Relaxed surfaces of AcIr2Ga4 (Pnma)

Miller indices refer to the conventional cell with roughly a = 17.7 Å, b = 4.3 Å, c = 7.2 Å. A slab's termination, or an adsorbate's site, needn't be the most stable one. Unless it was free, the lattice is the bulk crystal's, which may come from another functional.

A (101) slab (8 Ac, 32 Ga and 16 Ir atoms), relaxed in r2SCAN:
56
Lattice="4.2041 0 0 0 19.0549 0 0 0 28.4167" pbc="T T F"
Ga 1.051 6.502 8.173
Ac 1.051 10.003 8.37
Ac 1.051 0.64 8.759
Ga 1.051 16.225 8.871
Ga 1.051 3.959 8.956
Ir 3.153 7.73 9.008
Ga 3.153 12.472 9.177
Ir 1.051 13.725 9.706
Ir 3.153 17.593 9.714
Ga 3.153 15.084 9.921
Ga 3.153 5.483 10.026
Ir 3.153 2.947 10.056
Ga 1.051 7.457 10.741
Ga 3.153 9.497 10.756
Ga 3.153 0.545 11.282
Ga 1.051 17.567 11.27
Ga 1.051 11.986 11.442
Ga 1.051 2.456 11.529
Ir 1.051 5.023 11.483
Ir 3.153 13.454 11.967
Ga 1.051 14.895 11.989
Ir 1.051 9.594 12.067
Ga 3.153 3.968 12.502
Ir 1.051 0.396 12.893
Ga 3.153 11.05 13.041
Ac 3.153 7.162 13.332
Ac 3.153 16.823 13.713
Ga 3.153 1.364 13.881
Ga 1.051 9.491 14.536
Ac 1.051 13.086 14.704
Ac 1.051 3.693 15.084
Ga 1.051 18.86 15.376
Ir 3.153 10.459 15.524
Ga 1.051 6.887 15.914
Ir 3.153 1.261 16.35
Ga 3.153 15.015 16.428
Ir 1.051 16.456 16.45
Ir 3.153 5.832 16.933
Ga 3.153 8.399 16.887
Ga 3.153 17.924 16.975
Ga 1.051 10.31 17.134
Ga 3.153 12.343 17.147
Ga 1.051 1.358 17.661
Ga 3.153 3.398 17.675
Ga 1.051 5.372 18.391
Ir 1.051 7.908 18.361
Ga 1.051 14.826 18.496
Ir 1.051 12.317 18.703
Ir 3.153 16.185 18.711
Ga 1.051 17.437 19.24
Ir 1.051 3.125 19.409
Ga 3.153 6.896 19.461
Ga 3.153 13.685 19.546
Ac 3.153 10.215 19.658
Ac 3.153 0.852 20.046
Ga 3.153 4.353 20.244

A (001) slab (8 Ac, 32 Ga and 16 Ir atoms), relaxed in r2SCAN:
56
Lattice="4.2041 0 0 0 17.6459 0 0 0 30.0756" pbc="T T F"
Ga 3.153 8.317 7.814
Ga 3.153 5.609 8.07
Ir 1.051 9.456 8.703
Ga 1.051 12.048 8.787
Ir 1.051 4.726 9.3
Ga 3.153 10.54 9.439
Ac 3.153 2.407 9.469
Ga 1.051 7.153 9.541
Ac 1.051 15.313 9.97
Ir 3.153 12.955 10.068
Ir 3.153 8.156 10.667
Ga 3.153 5.603 10.823
Ga 1.051 9.544 11.236
Ga 1.051 0.674 11.409
Ga 1.051 3.621 11.549
Ga 1.051 12.354 11.496
Ir 3.153 16.962 12.008
Ga 3.153 14.259 12.265
Ir 3.153 4.107 12.833
Ga 3.153 1.65 13.076
Ac 1.051 6.843 13.11
Ga 1.051 15.882 13.19
Ac 3.153 10.756 13.538
Ir 1.051 13.46 13.699
Ir 1.051 0.561 14.133
Ga 1.051 3.222 14.256
Ga 3.153 16.878 14.681
Ga 3.153 13.992 14.997
Ga 3.153 5.169 15.079
Ga 3.153 8.055 15.395
Ga 1.051 12.045 15.82
Ir 1.051 9.384 15.942
Ir 1.051 4.637 16.377
Ac 3.153 1.933 16.538
Ga 1.051 7.059 16.886
Ga 3.153 10.473 16.999
Ac 1.051 15.666 16.966
Ir 3.153 12.93 17.243
Ga 3.153 5.436 17.81
Ir 3.153 8.139 18.068
Ga 1.051 12.444 18.527
Ga 1.051 3.531 18.58
Ga 1.051 9.497 18.667
Ga 1.051 0.721 18.84
Ga 3.153 14.426 19.252
Ir 3.153 16.979 19.409
Ir 3.153 4.132 20.007
Ac 1.051 6.49 20.105
Ga 1.051 15.976 20.535
Ga 3.153 1.717 20.637
Ac 3.153 11.23 20.607
Ir 1.051 13.549 20.775
Ga 1.051 3.225 21.289
Ir 1.051 0.633 21.373
Ga 3.153 14.432 22.006
Ga 3.153 17.14 22.261

A (102) slab (12 Ac, 48 Ga and 24 Ir atoms), relaxed in r2SCAN with the first 37 atoms held:
84
Lattice="4.2041 0 0 0 36.017 0 0 0 28.7171" pbc="T T F"
Ga 3.153 7.629 12.114
Ir 1.051 2.946 12.237
Ga 1.051 24.071 12.433
Ir 1.051 34.188 12.578
Ir 3.153 15.666 12.683
Ga 3.153 13.206 12.776
Ac 3.153 31.548 12.907
Ga 3.153 1.75 13.043
Ga 1.051 21.284 13.16
Ac 1.051 27.502 13.296
Ga 1.051 9.828 13.428
Ir 1.051 7.367 13.521
Ir 3.153 24.863 13.625
Ga 3.153 34.979 13.771
Ir 3.153 20.087 13.967
Ga 1.051 15.405 14.09
Ir 3.153 11.138 14.237
Ac 3.153 4.809 14.251
Ga 1.051 12.555 14.511
Ga 3.153 17.477 14.486
Ga 3.153 22.562 14.503
Ga 3.153 8.533 14.781
Ga 1.051 33.227 14.946
Ga 1.051 19.198 15.224
Ga 1.051 24.283 15.241
Ga 3.153 29.205 15.216
Ac 1.051 0.934 15.476
Ir 1.051 30.622 15.49
Ga 3.153 26.355 15.637
Ir 1.051 21.672 15.76
Ga 1.051 6.78 15.956
Ir 1.051 16.897 16.101
Ir 3.153 34.393 16.206
Ga 3.153 31.932 16.299
Ac 3.153 14.257 16.43
Ga 3.153 20.476 16.567
Ga 1.051 3.993 16.683
Ga 3.153 27.926 7.86
Ga 1.051 31.83 8.053
Ir 1.051 29.243 8.473
Ga 3.153 25.287 8.646
Ac 1.051 35.276 8.629
Ga 3.153 30.473 8.94
Ga 1.051 5.102 9.125
Ir 3.153 32.978 9.131
Ga 1.051 2.469 9.513
Ga 1.051 27.121 9.722
Ac 1.051 8.515 9.925
Ir 1.051 24.695 10.025
Ir 3.153 6.119 10.147
Ir 3.153 1.248 10.372
Ir 3.153 28.339 10.624
Ga 1.051 32.66 10.631
Ac 3.153 22.419 10.727
Ga 3.153 3.739 10.858
Ga 1.051 29.815 10.932
Ga 3.153 34.672 11.052
Ga 3.153 10.807 11.277
Ga 3.153 25.866 11.319
Ga 1.051 14.413 11.578
Ga 1.051 0.473 11.715
Ga 1.051 5.521 11.802
Ir 1.051 11.879 12.061
Ac 1.051 18.062 12.088
Ac 1.051 10.038 16.749
Ir 1.051 26.052 17.088
Ga 1.051 28.587 17.138
Ir 3.153 7.642 17.179
Ga 3.153 17.778 17.179
Ga 1.051 34.185 17.528
Ir 3.153 2.772 17.58
Ac 3.153 23.704 17.603
Ir 3.153 29.895 17.692
Ga 3.153 0.228 17.917
Ga 3.153 27.32 18.152
Ga 3.153 5.375 18.253
Ga 1.051 31.031 18.428
Ga 1.051 6.979 18.631
Ga 1.051 1.995 18.887
Ir 1.051 4.436 19.183
Ir 1.051 35.654 19.542
Ac 3.153 33.299 19.764
Ga 3.153 3.481 20.283
Ga 3.153 0.744 20.591

A (100) slab (8 Ac, 32 Ga and 16 Ir atoms), relaxed in r2SCAN with the first 28 atoms held:
56
Lattice="7.191 0 0 0 8.4082 0 0 0 33.4459" pbc="T T F"
Ga 2.546 1.051 13.18
Ga 2.546 5.255 13.18
Ga 5.34 1.051 13.533
Ga 5.34 5.255 13.533
Ir 4.013 3.153 14.071
Ir 4.013 7.357 14.071
Ir 0.418 1.051 14.594
Ir 0.418 5.255 14.594
Ga 1.745 3.153 15.132
Ga 1.745 7.357 15.132
Ga 6.142 3.153 15.485
Ga 6.142 7.357 15.485
Ac 3.809 1.051 16.723
Ac 3.809 5.255 16.723
Ga 0.017 1.051 17.024
Ga 0.017 5.255 17.024
Ga 1.588 3.153 18.008
Ga 1.588 7.357 18.008
Ir 6.154 3.153 18.146
Ir 6.154 7.357 18.146
Ir 1.037 1.051 19.341
Ir 1.037 5.255 19.341
Ga 5.603 1.051 19.48
Ga 5.603 5.255 19.48
Ga 7.174 3.153 20.464
Ga 7.174 7.357 20.464
Ac 3.382 3.153 20.765
Ac 3.382 7.357 20.765
Ga 5.2 1.051 8.217
Ga 3.783 5.255 8.313
Ac 6.983 5.255 8.296
Ga 2.243 3.004 9.18
Ga 2.243 7.506 9.18
Ir 4.767 3.183 9.345
Ir 4.767 7.328 9.345
Ir 2.402 5.255 10.434
Ir 2.629 1.051 10.614
Ga 5.161 1.051 10.821
Ga 5.149 5.255 10.82
Ga 3.626 3.203 11.633
Ga 3.626 7.308 11.633
Ac 0.228 3.133 11.921
Ac 0.228 7.377 11.921
Ga 1.086 1.051 21.971
Ga 1.034 5.255 22.012
Ga 5.376 1.051 22.258
Ga 5.529 5.255 22.465
Ir 6.789 3.107 22.922
Ir 6.789 7.403 22.922
Ir 3.224 5.255 23.352
Ir 3.083 1.051 23.598
Ga 1.883 3.267 23.901
Ga 1.883 7.243 23.901
Ga 4.528 3.119 24.029
Ga 4.528 7.391 24.029
Ac 7.079 1.051 25.112
